Relaxed structures: In0.9375Al0.0625As0.875Sb0.125/In0.3125Al0.375Ga0.3125As0.3125Sb0.6875 on GaSb(001)

Each layer is strained to the substrate's lattice, and an alloy is one quasirandom cell.

Bulk In0.3125Al0.375Ga0.3125As0.3125Sb0.6875, strained in its (001) plane (6 Al, 5 As, 5 Ga, 5 In and 11 Sb atoms), relaxed in r2SCAN+rVV10:
32
Lattice="8.6394 0 0 0 8.6394 0 0 0 12.2137" pbc="T T T"
Al 4.287 4.162 0.633
In 0.054 4.407 0.648
Al 4.303 0.123 0.665
Ga 0.065 8.575 0.696
Sb 6.483 0.056 2.144
Sb 6.385 4.255 2.227
Sb 2.206 8.635 2.271
Sb 2.277 4.323 2.354
Ga 2.187 2.127 3.803
Al 6.435 2.122 3.783
Ga 2.309 6.515 3.885
In 6.321 6.514 3.873
Sb 0.002 2.108 5.221
Sb 0.084 6.518 5.316
Sb 4.292 2.121 5.402
As 4.219 6.541 5.499
Al 4.271 4.426 6.812
In 0.03 4.271 6.906
Al 4.275 8.563 6.988
In 0.025 0.041 7.071
As 6.34 0.071 8.396
Sb 6.362 4.249 8.425
Sb 2.257 4.337 8.536
As 2.278 8.634 8.504
Al 6.321 2.032 9.907
Ga 2.293 2.052 9.92
Ga 2.133 6.603 9.956
In 6.526 6.586 9.95
Sb 0.012 2.046 11.302
As 4.304 2.112 11.4
As 0.107 6.619 11.392
Sb 4.231 6.489 11.533

A superlattice of the two layers (10 Al, 28 As, 8 Ga, 30 In and 20 Sb atoms), relaxed in r2SCAN:
96
Lattice="8.6394 0 0 0 8.6394 0 0 0 36.6771" pbc="T T T"
In 4.28 8.576 0.747
In 4.299 4.364 0.76
In 0.034 8.612 0.811
In 0.019 4.327 0.922
As 6.46 8.604 2.234
As 6.429 4.342 2.344
As 2.176 8.626 2.334
As 2.212 4.321 2.39
In 6.445 2.103 3.771
In 6.444 6.528 3.841
In 2.194 2.131 3.866
In 2.193 6.498 3.891
As 8.608 2.133 5.29
As 8.617 6.501 5.326
As 4.353 2.025 5.38
As 4.34 6.598 5.441
Al 4.333 0.022 6.848
In 4.399 4.285 6.76
In 8.539 4.309 6.775
In 8.635 0.007 6.865
As 2.281 0.038 8.268
As 6.365 0.025 8.275
Sb 2.16 4.301 8.373
As 6.459 4.293 8.368
In 6.376 6.504 9.798
In 6.458 2.131 9.893
In 2.283 6.609 9.89
In 2.178 2.049 9.986
As 8.613 2.11 11.447
Sb 8.621 6.521 11.432
As 4.344 2.15 11.479
As 4.357 6.492 11.484
In 4.356 0.009 13.001
In 8.637 4.232 13.01
In 4.326 4.314 12.999
In 8.602 0.08 13.11
As 2.192 0.018 14.515
As 2.159 4.307 14.524
As 6.484 4.298 14.549
As 6.444 0.03 14.599
In 2.175 2.154 16.047
In 2.16 6.493 16.02
In 6.462 2.173 16.124
In 6.476 6.476 16.054
As 0.031 2.084 17.592
As 4.285 2.182 17.63
As 4.306 6.464 17.585
As 0.01 6.574 17.557
Al 4.292 4.334 18.913
Al 4.305 8.632 18.859
In 0.031 4.349 19.02
Ga 0.032 8.632 18.96
Sb 6.447 0.058 20.397
Sb 6.349 4.278 20.546
Sb 2.212 8.608 20.49
Sb 2.295 4.372 20.643
Ga 2.232 2.121 22.012
Al 6.396 2.118 22.044
Ga 2.29 6.544 22.176
In 6.342 6.543 22.163
Sb 0.016 2.101 23.419
Sb 0.086 6.524 23.619
Sb 4.282 2.12 23.676
As 4.22 6.554 23.763
Al 4.266 4.434 25.066
In 0.032 4.238 25.153
Al 4.274 8.567 25.249
In 0.027 0.071 25.324
As 6.338 0.079 26.644
Sb 6.359 4.243 26.673
As 2.282 0.001 26.754
Sb 2.258 4.334 26.791
Ga 2.304 2.045 28.172
Al 6.313 2.028 28.157
Ga 2.136 6.612 28.201
In 6.514 6.59 28.193
Sb 0.012 2.038 29.526
As 0.105 6.628 29.614
As 4.307 2.094 29.661
Sb 4.227 6.499 29.798
Al 4.291 4.15 31.083
In 0.061 4.408 31.051
Ga 0.065 8.573 31.137
Al 4.302 0.127 31.178
Sb 6.515 0.052 32.627
Sb 6.412 4.245 32.635
Sb 2.258 4.3 32.768
Sb 2.171 8.638 32.759
Al 6.519 2.151 34.228
Ga 2.124 2.153 34.282
Ga 2.294 6.466 34.309
In 6.357 6.471 34.312
Sb 4.325 2.146 35.729
Sb 8.636 2.185 35.814
Sb 0.101 6.433 35.789
As 4.22 6.471 35.848
